Relaxed structures: P63/mmc PtSb(10-11) on Ccce AuSn4(010)

3 cells of PtSb(10-11) on 2 of AuSn4(010), with [01-1-1] along [101]; the film is strained by +4.4% and −0.9% in the plane and −1.5% along its normal. The learned potential PET-MAD placed the film on the substrate, for up to three pairs of terminations. DFT then relaxed up to 6 Å on each side of the interface, with the rest of the substrate held and the rest of the film rigid, and the same atoms of each slab alone.

The interface (8 Au, 24 Pt, 24 Sb and 32 Sn atoms), relaxed in r2SCAN+rVV10:
88
Lattice="6.5157 6.5326 0 -6.5157 6.5326 0 0 0 35.84" pbc="T T F"
Au -0.003 6.525 7.139
Au -0.003 13.058 7.139
Sn -4.662 4.697 7.52
Sn 1.854 4.697 7.52
Sn -1.86 8.356 7.525
Sn 4.655 8.356 7.525
Sn 1.807 1.851 7.58
Sn -1.818 4.671 7.585
Sn 1.807 8.383 7.58
Sn -1.818 11.204 7.585
Sn 1.076 1.083 10.386
Sn -2.182 2.194 10.416
Sn -4.335 4.349 10.417
Sn 2.18 4.349 10.417
Sn -1.073 5.458 10.387
Sn 5.443 5.458 10.387
Sn 1.076 7.616 10.386
Sn -2.182 8.726 10.416
Au 0 3.266 11.94
Au -3.258 6.533 11.94
Au 3.258 6.533 11.94
Au 0 9.799 11.94
Sn 2.147 8.672 13.446
Sn -1.081 1.085 13.456
Sn -2.108 4.444 13.529
Sn -4.348 8.685 13.542
Sn 1.059 11.986 13.498
Sn 4.325 4.437 13.613
Sn -1.159 7.724 13.634
Sn 1.205 5.33 13.708
Sn -1.146 2.208 16.217
Sn 2.032 7.618 16.23
Sn -1.966 5.779 16.312
Sn 0.86 11.16 16.312
Sn 4.168 5.657 16.379
Sn -4.582 7.909 16.443
Sn -1.045 8.953 16.547
Sn 0.784 4.336 17.09
Au 3.148 9.908 17.146
Pt 6.268 6.675 17.674
Au 3.296 3.489 17.756
Pt 0.025 6.82 17.789
Pt -3.92 5.957 18.128
Sb -1.143 1.96 19.544
Sb 0.859 8.586 19.62
Sb -3.45 8.152 19.722
Pt 0.907 3.787 19.796
Pt -3.377 3.863 19.918
Sb -1.197 5.486 19.884
Pt -1.302 10.344 19.924
Sb 3.071 5.438 20.024
Sb 0.744 12.017 20.002
Pt 3.096 7.915 21.181
Pt -1.216 7.885 21.347
Pt 0.885 1.377 21.371
Sb 0.966 3.843 22.508
Sb -3.381 3.777 22.55
Sb -1.254 10.349 22.554
Pt -1.178 5.533 22.692
Pt 0.957 12.082 22.75
Pt 3.12 5.605 22.761
Sb 0.961 7.388 22.943
Sb -3.403 7.333 23.016
Sb 5.255 7.379 22.97
Pt -1.231 3.301 24.235
Pt 3.113 3.301 24.235
Pt 0.941 9.834 24.235
Sb -5.578 5.717 25.563
Sb -1.234 5.717 25.563
Sb 3.11 5.717 25.563
Pt -3.405 7.51 25.743
Pt 0.939 7.51 25.743
Pt 5.283 7.51 25.743
Sb 0.939 2.739 25.885
Sb -1.233 9.271 25.885
Sb 3.111 9.271 25.885
Pt -3.409 5.175 27.218
Pt 0.935 5.175 27.218
Pt -1.237 11.707 27.218
Pt 0.934 2.687 28.478
Sb -3.411 7.653 28.496
Sb 0.933 7.653 28.496
Sb 5.277 7.653 28.496
Pt -1.238 9.22 28.478
Pt 3.106 9.22 28.478
Sb -1.236 4.407 28.857
Sb 3.108 4.407 28.857
Sb 0.936 10.939 28.857

The strained slab of P63/mmc PtSb(10-11) alone (24 Pt and 24 Sb atoms), relaxed in r2SCAN+rVV10:
48
Lattice="6.5157 6.5326 0 -6.5157 6.5326 0 0 0 23.04" pbc="T T F"
Pt -3.171 6.346 6.524
Pt 1.168 6.343 6.516
Pt 5.513 6.344 6.522
Sb -0.919 2.301 6.96
Sb -3.09 8.837 6.96
Sb 1.253 8.831 6.964
Pt -3.061 3.778 7.509
Pt 1.282 3.779 7.51
Pt -0.888 10.311 7.51
Sb -5.34 5.554 7.598
Sb -0.995 5.552 7.601
Sb 3.345 5.558 7.599
Pt 0.81 1.513 8.991
Pt -1.361 8.046 8.991
Pt 2.984 8.047 8.994
Sb -3.356 3.919 10.168
Sb 0.988 3.916 10.168
Sb -1.184 10.45 10.168
Pt -5.509 5.64 10.29
Pt -1.163 5.641 10.292
Pt 3.179 5.639 10.291
Sb -3.439 7.475 10.56
Sb 0.905 7.474 10.561
Sb 5.249 7.474 10.562
Pt -1.228 3.409 11.831
Pt 3.115 3.409 11.831
Pt 0.944 9.942 11.831
Sb -5.575 5.825 13.159
Sb -1.231 5.825 13.159
Sb 3.112 5.825 13.159
Pt -3.402 7.618 13.339
Pt 0.942 7.618 13.339
Pt 5.285 7.618 13.339
Sb 0.942 2.847 13.481
Sb -1.23 9.38 13.481
Sb 3.113 9.38 13.481
Pt -3.406 5.283 14.814
Pt 0.938 5.283 14.814
Pt -1.234 11.815 14.814
Pt 0.937 2.796 16.074
Sb -3.408 7.762 16.092
Sb 0.936 7.761 16.092
Sb 5.28 7.761 16.092
Pt -1.235 9.328 16.074
Pt 3.109 9.328 16.074
Sb -1.233 4.515 16.453
Sb 3.11 4.515 16.453
Sb 0.938 11.048 16.453

The interface (8 Au, 24 Pt, 24 Sb and 32 Sn atoms), relaxed in r2SCAN+rVV10:
88
Lattice="6.5157 6.5326 0 -6.5157 6.5326 0 0 0 35.84" pbc="T T F"
Au -0.003 6.525 6.995
Au -0.003 13.058 6.995
Sn 1.807 1.851 7.436
Sn -4.662 4.697 7.375
Sn -1.818 4.671 7.44
Sn 1.854 4.697 7.375
Sn -1.86 8.356 7.38
Sn 1.807 8.383 7.436
Sn 4.655 8.356 7.38
Sn -1.818 11.204 7.44
Sn 1.076 1.083 10.241
Sn -1.073 5.458 10.242
Sn 5.443 5.458 10.242
Sn 1.076 7.616 10.241
Sn -2.182 2.194 10.272
Sn -4.335 4.349 10.273
Sn 2.18 4.349 10.273
Sn -2.182 8.726 10.272
Au 0 3.266 11.795
Au -3.258 6.533 11.795
Au 3.258 6.533 11.795
Au 0 9.799 11.795
Sn 4.25 4.261 13.25
Sn -5.49 5.522 13.236
Sn -2.17 4.377 13.268
Sn -1.109 1.152 13.364
Sn 1.093 5.468 13.391
Sn -1.129 7.696 13.495
Sn -4.411 8.637 13.492
Sn 2.174 8.738 13.479
Sn 4.961 5.073 15.949
Sn 1.121 3.727 15.975
Sn -1.613 4.876 16.171
Sn -5.071 5.201 16.167
Sn -3.042 7.53 16.341
Sn 2.219 6.728 16.39
Au 2.951 9.472 16.363
Sn -1.177 1.517 16.54
Sn 0.055 8.852 16.54
Au 3.371 3.53 17.578
Sb -1.033 5.955 18.934
Pt 1.08 7.713 18.918
Sb -5.344 6.014 18.997
Sb 3.343 5.909 19.119
Pt -1.036 1.195 19.22
Pt -3.202 7.745 19.209
Sb 3.294 9.339 19.319
Sb 1.075 2.847 19.409
Sb -1.01 9.388 19.441
Pt -3.179 5.278 20.602
Pt 1.133 5.361 20.655
Pt -0.897 11.857 20.706
Sb 1.142 7.789 21.825
Sb -0.997 1.239 21.939
Sb -3.19 7.723 21.914
Pt 1.187 3.015 22.132
Pt 3.326 9.53 22.117
Pt -1.047 9.546 22.159
Sb -1.026 4.789 22.299
Sb 3.336 4.788 22.331
Sb 1.202 11.318 22.342
Pt -5.34 7.242 23.573
Pt -0.999 7.229 23.55
Pt 3.31 7.236 23.55
Sb 1.162 3.188 24.879
Sb -1.01 9.721 24.879
Sb 3.333 9.721 24.879
Pt -1.004 4.976 25.105
Pt 3.34 4.976 25.105
Pt 1.168 11.509 25.105
Sb -3.177 6.74 25.253
Sb 1.167 6.74 25.253
Sb 5.51 6.74 25.253
Pt -1.02 2.613 26.503
Pt -3.192 9.145 26.503
Pt 1.152 9.145 26.503
Sb -0.988 5.133 27.809
Sb 3.355 5.133 27.809
Sb 1.183 11.665 27.809
Pt -3.15 6.86 27.972
Pt 1.193 6.86 27.972
Pt 5.537 6.86 27.972
Sb 1.187 1.885 28.367
Sb -0.985 8.417 28.367
Sb 3.359 8.417 28.367
Pt -3.164 4.336 28.925
Pt 1.18 4.336 28.925
Pt -0.992 10.869 28.925

The strained slab of P63/mmc PtSb(10-11) alone (24 Pt and 24 Sb atoms), relaxed in r2SCAN+rVV10:
48
Lattice="6.5157 6.5326 0 -6.5157 6.5326 0 0 0 23.04" pbc="T T F"
Sb -5.343 6.086 6.498
Sb -0.999 6.086 6.499
Sb 3.345 6.086 6.498
Sb 1.174 2.829 6.866
Sb -0.998 9.361 6.866
Sb 3.346 9.361 6.866
Pt -0.997 1.235 6.986
Pt -3.169 7.768 6.986
Pt 1.175 7.768 6.986
Pt -3.175 5.269 8.168
Pt 1.169 5.269 8.168
Pt -1.003 11.802 8.168
Sb -0.998 1.164 9.559
Pt 1.174 2.922 9.632
Sb -3.17 7.697 9.559
Sb 1.174 7.697 9.559
Pt -0.998 9.454 9.633
Pt 3.346 9.454 9.632
Sb -1 4.741 9.816
Sb 3.344 4.741 9.816
Sb 1.172 11.274 9.816
Pt -5.342 7.184 11.182
Pt -0.998 7.184 11.181
Pt 3.345 7.184 11.181
Sb 1.172 3.116 12.447
Sb -1 9.649 12.447
Sb 3.344 9.649 12.447
Pt -0.994 4.905 12.673
Pt 3.35 4.905 12.673
Pt 1.178 11.437 12.673
Sb -3.167 6.669 12.822
Sb 1.177 6.669 12.822
Sb 5.52 6.669 12.822
Pt -1.01 2.541 14.072
Pt -3.182 9.074 14.072
Pt 1.162 9.074 14.072
Sb -0.978 5.061 15.378
Sb 3.365 5.061 15.378
Sb 1.194 11.594 15.378
Pt -3.14 6.788 15.541
Pt 1.204 6.788 15.541
Pt 5.547 6.788 15.541
Sb 1.197 1.813 15.935
Sb -0.975 8.345 15.935
Sb 3.369 8.345 15.935
Pt -3.154 4.264 16.494
Pt 1.19 4.264 16.494
Pt -0.982 10.797 16.494
